Relaxed crystal structures

SrY2O (R-3m), relaxed in r2SCAN:
{"group": "R-3m", "cell": {"a": 3.618, "c": 27.79}, "sites": [["Y", "6c", 0, 0, 0.2134], ["Sr", "3a", 0, 0, 0], ["O", "3b", 0, 0, 0.5]]}

LiSc2O (R-3m), relaxed in r2SCAN:
{"group": "R-3m", "cell": {"a": 3.177, "c": 23.452}, "sites": [["Sc", "6c", 0, 0, 0.2201], ["Li", "3a", 0, 0, 0], ["O", "3b", 0, 0, 0.5]]}

Sc2ZnO (R-3m), relaxed in r2SCAN:
{"group": "R-3m", "cell": {"a": 3.209, "c": 20.483}, "sites": [["Sc", "6c", 0, 0, 0.2284], ["Zn", "3a", 0, 0, 0], ["O", "3b", 0, 0, 0.5]]}

Sc2CdO (R-3m), relaxed in r2SCAN:
{"group": "R-3m", "cell": {"a": 3.237, "c": 21.962}, "sites": [["Sc", "6c", 0, 0, 0.2219], ["Cd", "3a", 0, 0, 0], ["O", "3b", 0, 0, 0.5]]}

SrY2O (R-3m), relaxed in r2SCANh:
{"group": "R-3m", "cell": {"a": 3.62, "c": 27.821}, "sites": [["Y", "6c", 0, 0, 0.2134], ["Sr", "3a", 0, 0, 0], ["O", "3b", 0, 0, 0.5]]}
